Relaxed structures: Pnma Pd3B(001) on Pmc21 AlGaN2(100) [wurtzite (11-20)]

2 cells of Pd3B(001) on 3 of AlGaN2(100), with [100] along [010]; the film is strained by +0.3% and −0.7% in the plane and +0.5% along its normal. The learned potential PET-MAD placed the film on the substrate, for up to three pairs of terminations. DFT then relaxed up to 6 Å on each side of the interface, with the rest of the substrate held and the rest of the film rigid, and the same atoms of each slab alone.

The interface (36 Al, 20 B, 36 Ga, 72 N and 60 Pd atoms), relaxed in r2SCAN+rVV10:
224
Lattice="0 5.4351 0 -15.2632 0 0 0 0 43.2" pbc="T T F"
N -14.648 0.947 6.902
N -9.56 0.947 6.902
N -4.472 0.947 6.902
N -12.105 4.485 6.902
N -7.017 4.485 6.902
N -1.93 4.485 6.902
Ga -12.839 0.736 7.082
Ga -7.752 0.736 7.082
Ga -2.664 0.736 7.082
Ga -10.296 4.695 7.082
Ga -5.208 4.695 7.082
Ga -0.12 4.695 7.082
Al -15.259 1.836 8.41
N -12.06 1.845 8.434
Al -10.171 1.836 8.41
N -6.972 1.845 8.434
Al -5.084 1.836 8.41
N -1.884 1.845 8.434
N -14.607 3.588 8.436
Al -12.718 3.597 8.409
N -9.519 3.588 8.436
Al -7.631 3.597 8.409
N -4.431 3.588 8.436
Al -2.543 3.597 8.409
Ga -12.723 0.906 10.035
Ga -7.635 0.906 10.035
Ga -2.547 0.906 10.035
N -14.685 0.953 10.012
N -9.597 0.953 10.012
N -4.509 0.953 10.012
N -12.142 4.481 10.011
Ga -10.18 4.528 10.036
N -7.054 4.481 10.011
Ga -5.092 4.528 10.036
N -1.966 4.481 10.011
Ga -0.004 4.528 10.036
N -12.069 1.85 11.585
Al -10.177 1.818 11.586
N -6.981 1.85 11.585
Al -5.09 1.818 11.586
N -1.894 1.85 11.585
Al -0.002 1.818 11.586
N -14.614 3.585 11.585
Al -12.722 3.617 11.586
N -9.526 3.585 11.585
Al -7.634 3.617 11.586
N -4.438 3.585 11.585
Al -2.546 3.617 11.586
N -14.683 0.944 13.154
Ga -12.722 0.915 13.154
N -9.595 0.944 13.154
Ga -7.634 0.915 13.154
N -4.507 0.944 13.154
Ga -2.546 0.915 13.154
N -12.139 4.491 13.154
Ga -10.178 4.52 13.154
N -7.051 4.491 13.154
Ga -5.09 4.52 13.154
N -1.963 4.491 13.154
Ga -0.002 4.52 13.154
Al -10.176 1.816 14.725
Al -5.088 1.816 14.725
Al 0 1.816 14.725
N -12.064 1.854 14.725
N -6.976 1.854 14.725
N -1.889 1.854 14.725
N -14.608 3.581 14.725
Al -12.72 3.619 14.725
N -9.52 3.581 14.725
Al -7.632 3.619 14.725
N -4.433 3.581 14.725
Al -2.544 3.619 14.725
N -14.683 0.944 16.296
Ga -12.722 0.915 16.296
N -9.595 0.944 16.296
Ga -7.634 0.915 16.296
N -4.507 0.944 16.296
Ga -2.546 0.915 16.296
N -12.139 4.491 16.296
Ga -10.178 4.52 16.296
N -7.051 4.491 16.296
Ga -5.09 4.52 16.296
N -1.963 4.491 16.296
Ga -0.002 4.52 16.296
Al -10.176 1.816 17.866
Al -5.088 1.816 17.866
Al 0 1.816 17.866
N -12.064 1.854 17.866
N -6.976 1.854 17.866
N -1.889 1.854 17.866
N -14.608 3.581 17.866
Al -12.72 3.619 17.866
N -9.52 3.581 17.866
Al -7.632 3.619 17.866
N -4.433 3.581 17.866
Al -2.544 3.619 17.866
N -14.679 0.927 19.413
Ga -12.719 0.901 19.425
N -9.584 0.949 19.446
Ga -7.627 0.933 19.444
Ga -2.559 0.91 19.435
N -12.124 4.488 19.425
Ga -10.167 4.526 19.436
N -7.05 4.508 19.441
Ga -5.092 4.524 19.448
N -1.969 4.489 19.431
Ga -0.013 4.518 19.414
N -4.516 0.951 19.455
N -12.052 1.829 20.984
Al -10.171 1.83 21.02
Al -5.082 1.831 21.046
N -1.907 1.832 21.003
Al -0.016 1.806 20.967
N -6.978 1.886 21.016
N -14.6 3.556 20.952
Al -12.714 3.585 20.973
N -9.512 3.599 21.009
N -4.453 3.608 21.034
Al -2.562 3.6 20.995
Al -7.623 3.659 21.029
N -14.639 0.908 22.48
Ga -12.705 0.861 22.544
N -12.144 4.449 22.539
Ga -15.254 4.532 22.467
N -1.909 4.471 22.529
Ga -2.533 0.871 22.61
N -9.616 0.954 22.621
Ga -7.67 0.982 22.574
N -4.492 0.957 22.639
Ga -10.208 4.532 22.572
N -7.057 4.586 22.612
Ga -5.08 4.549 22.659
N -6.958 2.081 24.039
Al -2.395 3.492 24.049
N -14.59 3.552 24.016
Al -15.15 1.726 24.077
N -12.145 1.762 24.124
N -1.73 1.78 24.077
Al -12.669 3.548 24.114
N -9.616 3.561 24.108
N -4.252 3.554 24.062
Al -10.273 1.802 24.216
Al -5.011 1.889 24.218
Al -7.764 3.815 24.178
B -14.864 4.153 25.299
B -7.234 1.62 25.363
Pd -13.471 0.412 25.688
Pd -1.083 0.271 25.752
Pd -8.653 0.169 25.935
Pd -10.972 4.215 25.858
Pd -5.937 0.104 26.032
Pd -3.624 4.252 26.023
Pd -1.032 3.037 26.54
Pd -3.51 1.508 26.633
Pd -8.63 2.834 26.631
Pd -11.071 1.469 26.729
Pd -5.954 2.842 26.727
Pd -13.477 3.071 26.652
B -14.901 4.667 27.079
B -7.355 4.422 27.259
B -11.177 3.314 27.773
B -3.449 3.27 27.852
Pd -14.902 1.077 28.141
Pd -7.306 0.941 28.303
Pd -2.105 4.922 28.288
Pd -12.461 4.964 28.289
Pd -9.745 4.83 28.377
Pd -4.827 4.848 28.454
Pd -2.061 2.184 29.026
Pd -9.774 2.124 29.07
Pd -4.787 2.108 29.091
Pd -12.491 2.209 29.077
Pd -14.928 3.742 29.117
Pd -7.298 3.67 29.199
B -11.151 0.59 29.608
B -3.372 0.57 29.62
B -14.933 1.812 30.163
B -7.314 1.761 30.258
Pd -13.581 0.215 30.738
Pd -1.024 0.218 30.738
Pd -11.133 4.12 30.69
Pd -3.453 4.101 30.701
Pd -8.672 0.19 30.787
Pd -5.944 0.204 30.804
Pd -13.57 2.921 31.49
Pd -8.669 2.911 31.499
Pd -5.938 2.921 31.49
Pd -1.038 2.911 31.499
Pd -11.117 1.4 31.584
Pd -3.485 1.4 31.584
B -14.934 4.49 32.024
B -7.303 4.49 32.024
B -11.119 3.303 32.66
B -3.487 3.303 32.66
Pd -14.935 0.957 33.124
Pd -7.303 0.957 33.124
Pd -12.487 4.862 33.19
Pd -9.751 4.865 33.188
Pd -4.856 4.862 33.19
Pd -2.119 4.865 33.188
Pd -12.479 2.134 33.899
Pd -9.761 2.136 33.905
Pd -4.847 2.134 33.899
Pd -2.13 2.136 33.905
Pd -14.934 3.661 34.01
Pd -7.302 3.661 34.01
B -11.121 0.527 34.5
B -3.49 0.527 34.5
B -14.935 1.726 35.121
B -7.304 1.726 35.121
Pd -11.119 4.118 35.524
Pd -3.487 4.118 35.524
Pd -13.536 0.197 35.688
Pd -8.704 0.194 35.686
Pd -5.904 0.197 35.688
Pd -1.073 0.194 35.686
Pd -11.119 1.411 36.328
Pd -3.487 1.411 36.328
Pd -13.526 2.868 36.324
Pd -8.709 2.863 36.328
Pd -5.894 2.868 36.324
Pd -1.078 2.863 36.328
B -14.936 4.309 36.27
B -7.304 4.309 36.27

The strained slab of Pnma Pd3B(001) alone (20 B and 60 Pd atoms), relaxed in r2SCAN+rVV10:
80
Lattice="0 5.4351 0 -15.2632 0 0 0 0 24" pbc="T T F"
Pd -13.529 0.149 6.804
Pd -8.715 0.149 6.806
Pd -5.897 0.15 6.804
Pd -1.083 0.149 6.806
B -14.938 1.595 6.845
B -7.307 1.595 6.845
Pd -11.121 4.119 6.807
Pd -3.49 4.119 6.807
Pd -13.538 2.91 7.46
Pd -8.705 2.91 7.463
Pd -5.906 2.91 7.459
Pd -1.073 2.91 7.463
Pd -11.122 1.393 7.616
Pd -3.49 1.393 7.616
B -14.935 4.463 7.997
B -7.303 4.463 7.997
B -11.122 3.245 8.639
B -3.49 3.245 8.639
Pd -14.939 0.954 9.108
Pd -7.307 0.954 9.108
Pd -12.481 4.86 9.228
Pd -9.767 4.862 9.229
Pd -4.849 4.861 9.228
Pd -2.136 4.862 9.229
Pd -12.487 2.15 9.939
Pd -9.759 2.149 9.942
Pd -4.855 2.15 9.939
Pd -2.127 2.149 9.942
Pd -14.941 3.684 9.999
Pd -7.309 3.685 9.999
B -11.125 0.578 10.475
B -3.494 0.578 10.475
B -14.94 1.79 11.093
B -7.309 1.79 11.093
Pd -13.581 0.198 11.633
Pd -8.662 0.192 11.633
Pd -5.949 0.198 11.633
Pd -1.03 0.192 11.633
Pd -11.122 4.112 11.559
Pd -3.49 4.112 11.559
Pd -13.573 2.919 12.358
Pd -8.673 2.909 12.367
Pd -5.942 2.919 12.358
Pd -1.041 2.909 12.367
Pd -11.12 1.397 12.452
Pd -3.489 1.397 12.452
B -14.938 4.488 12.892
B -7.306 4.488 12.892
B -11.122 3.301 13.528
B -3.491 3.301 13.528
Pd -14.938 0.955 13.992
Pd -7.307 0.955 13.992
Pd -12.491 4.859 14.057
Pd -9.754 4.862 14.056
Pd -4.859 4.859 14.057
Pd -2.123 4.862 14.056
Pd -12.482 2.131 14.767
Pd -9.764 2.133 14.773
Pd -4.85 2.131 14.767
Pd -2.133 2.133 14.773
Pd -14.937 3.658 14.878
Pd -7.306 3.658 14.878
B -11.125 0.524 15.368
B -3.493 0.524 15.368
B -14.939 1.724 15.989
B -7.307 1.724 15.989
Pd -11.122 4.115 16.392
Pd -3.49 4.115 16.392
Pd -13.539 0.194 16.556
Pd -8.708 0.192 16.554
Pd -5.907 0.194 16.556
Pd -1.076 0.192 16.554
B -14.939 4.306 17.138
B -7.308 4.306 17.138
Pd -11.122 1.408 17.195
Pd -3.491 1.408 17.195
Pd -13.529 2.865 17.192
Pd -8.713 2.861 17.196
Pd -5.898 2.865 17.192
Pd -1.081 2.861 17.196

The interface (36 Al, 20 B, 36 Ga, 72 N and 60 Pd atoms), relaxed in r2SCAN+rVV10:
224
Lattice="0 5.4351 0 -15.2632 0 0 0 0 43.2" pbc="T T F"
N -12.029 1.844 6.875
N -6.941 1.844 6.875
N -1.853 1.844 6.875
N -14.574 3.591 6.875
N -9.486 3.591 6.875
N -4.398 3.591 6.875
Al -10.269 1.993 7.087
Al -5.181 1.993 7.087
Al -0.094 1.993 7.087
Al -12.814 3.441 7.09
Al -7.726 3.441 7.09
Al -2.639 3.441 7.09
N -14.666 0.937 8.443
Ga -12.71 0.9 8.391
N -9.578 0.937 8.443
Ga -7.622 0.9 8.391
N -4.49 0.937 8.443
Ga -2.534 0.9 8.391
Ga -15.253 4.534 8.393
N -12.123 4.497 8.445
Ga -10.166 4.534 8.393
N -7.035 4.497 8.445
Ga -5.078 4.534 8.393
N -1.947 4.497 8.445
Al -15.261 1.819 10.034
N -12.069 1.841 10.009
Al -10.173 1.819 10.034
N -6.981 1.841 10.009
Al -5.085 1.819 10.034
N -1.893 1.841 10.009
N -14.613 3.593 10.009
Al -12.718 3.615 10.035
N -9.526 3.593 10.009
Al -7.63 3.615 10.035
N -4.438 3.593 10.009
Al -2.542 3.615 10.035
N -14.675 0.94 11.587
Ga -12.716 0.913 11.583
N -9.587 0.94 11.587
Ga -7.629 0.913 11.583
N -4.5 0.94 11.587
Ga -2.541 0.913 11.583
Ga -15.26 4.521 11.583
N -12.131 4.494 11.587
Ga -10.172 4.521 11.583
N -7.043 4.494 11.587
Ga -5.084 4.521 11.583
N -1.956 4.494 11.587
Al -10.176 1.816 13.152
Al -5.088 1.816 13.152
Al 0 1.816 13.152
N -12.064 1.854 13.152
N -6.976 1.854 13.152
N -1.889 1.854 13.152
N -14.608 3.581 13.152
Al -12.72 3.619 13.152
N -9.52 3.581 13.152
Al -7.632 3.619 13.152
N -4.433 3.581 13.152
Al -2.544 3.619 13.152
N -14.683 0.944 14.723
Ga -12.722 0.915 14.723
N -9.595 0.944 14.723
Ga -7.634 0.915 14.723
N -4.507 0.944 14.723
Ga -2.546 0.915 14.723
N -12.139 4.491 14.723
Ga -10.178 4.52 14.723
N -7.051 4.491 14.723
Ga -5.09 4.52 14.723
N -1.963 4.491 14.723
Ga -0.002 4.52 14.723
Al -10.176 1.816 16.293
Al -5.088 1.816 16.293
Al 0 1.816 16.293
N -12.064 1.854 16.293
N -6.976 1.854 16.293
N -1.889 1.854 16.293
N -14.608 3.581 16.293
Al -12.72 3.619 16.293
N -9.52 3.581 16.293
Al -7.632 3.619 16.293
N -4.433 3.581 16.293
Al -2.544 3.619 16.293
N -14.683 0.944 17.864
Ga -12.722 0.915 17.864
N -9.595 0.944 17.864
Ga -7.634 0.915 17.864
N -4.507 0.944 17.864
Ga -2.546 0.915 17.864
N -12.139 4.491 17.864
Ga -10.178 4.52 17.864
N -7.051 4.491 17.864
Ga -5.09 4.52 17.864
N -1.963 4.491 17.864
Ga -0.002 4.52 17.864
Al -15.253 1.822 19.431
Al -10.181 1.823 19.447
N -6.99 1.847 19.435
Al -5.099 1.815 19.41
N -1.881 1.844 19.426
N -12.07 1.862 19.449
N -14.605 3.593 19.448
Al -12.715 3.635 19.44
Al -7.647 3.615 19.43
N -4.434 3.573 19.416
Al -2.54 3.606 19.421
N -9.537 3.598 19.46
N -4.495 0.914 20.947
Ga -7.657 0.898 20.995
Ga -2.545 0.88 20.968
N -14.668 0.952 21.002
Ga -12.712 0.953 21.038
N -9.613 0.967 21.038
Ga -15.258 4.532 21.025
N -12.138 4.529 21.007
N -7.065 4.481 20.995
Ga -5.113 4.517 20.964
N -1.942 4.477 20.978
Ga -10.174 4.536 21.055
N -6.924 1.835 22.53
Al -5.065 1.822 22.465
N -1.907 1.82 22.531
N -4.4 3.557 22.478
Al -2.535 3.579 22.528
Al -0.037 1.819 22.553
N -12.064 1.942 22.637
N -14.622 3.577 22.625
N -9.498 3.6 22.645
Al -7.604 3.582 22.587
Al -12.742 3.692 22.568
Al -10.159 1.843 22.657
N -4.458 0.905 24.002
N -6.871 4.447 24.045
N -12.101 4.751 24.004
Ga -7.458 0.805 24.061
N -14.792 0.866 24.06
N -9.39 0.907 24.068
Ga -2.443 0.871 24.135
Ga -4.958 4.423 24.098
N -2.019 4.434 24.086
Ga -12.889 1.143 24.196
Ga -0.085 4.443 24.251
Ga -10.014 4.563 24.274
B -4.689 1.474 25.296
B -12.305 4.383 25.346
Pd -3.263 3.168 25.666
Pd -6.158 3.03 25.788
Pd -0.735 1.539 25.858
Pd -8.677 1.59 26.028
Pd -13.694 2.928 25.972
Pd -10.975 2.914 26.06
Pd -13.664 0.174 26.649
Pd -6.077 0.363 26.574
Pd -3.265 0.398 26.644
Pd -11.001 0.202 26.718
Pd -0.853 4.233 26.749
Pd -8.544 4.285 26.657
B -4.668 1.999 27.077
B -12.387 1.76 27.279
B -0.948 0.65 27.772
B -8.493 0.61 27.855
Pd -4.683 3.842 28.145
Pd -7.155 2.257 28.308
Pd -2.245 2.296 28.282
Pd -12.348 3.72 28.326
Pd -14.795 2.168 28.396
Pd -9.872 2.185 28.466
Pd -7.109 4.955 29.045
Pd -4.706 1.078 29.122
Pd -14.817 4.899 29.084
Pd -9.837 4.885 29.096
Pd -2.272 4.983 29.076
Pd -12.339 1.014 29.218
B -8.427 3.347 29.63
B -0.943 3.362 29.614
B -4.708 4.587 30.168
B -12.352 4.537 30.275
Pd -8.493 1.442 30.714
Pd -0.914 1.458 30.699
Pd -6.059 2.991 30.75
Pd -3.355 2.989 30.742
Pd -13.711 2.965 30.799
Pd -10.981 2.98 30.818
Pd -13.708 0.251 31.509
Pd -10.977 0.261 31.5
Pd -6.077 0.251 31.509
Pd -3.345 0.261 31.5
Pd -8.524 4.174 31.594
Pd -0.892 4.174 31.594
B -12.341 1.83 32.034
B -4.71 1.83 32.034
B -8.526 0.643 32.67
B -0.894 0.643 32.67
Pd -12.342 3.732 33.134
Pd -4.71 3.732 33.134
Pd -14.789 2.204 33.198
Pd -9.895 2.201 33.2
Pd -7.158 2.204 33.198
Pd -2.263 2.201 33.2
Pd -14.8 4.911 33.916
Pd -9.886 4.909 33.909
Pd -7.168 4.911 33.916
Pd -2.254 4.909 33.909
Pd -12.341 1.001 34.02
Pd -4.709 1.001 34.02
B -8.528 3.301 34.51
B -0.897 3.301 34.51
B -12.342 4.501 35.131
B -4.711 4.501 35.131
Pd -8.526 1.458 35.534
Pd -0.894 1.458 35.534
Pd -13.743 2.969 35.697
Pd -10.943 2.972 35.699
Pd -6.111 2.969 35.697
Pd -3.311 2.972 35.699
Pd -13.748 0.203 36.338
Pd -10.933 0.207 36.334
Pd -6.116 0.203 36.338
Pd -3.301 0.207 36.334
B -12.343 1.649 36.28
B -4.711 1.649 36.28
Pd -8.526 4.185 36.338
Pd -0.894 4.185 36.338
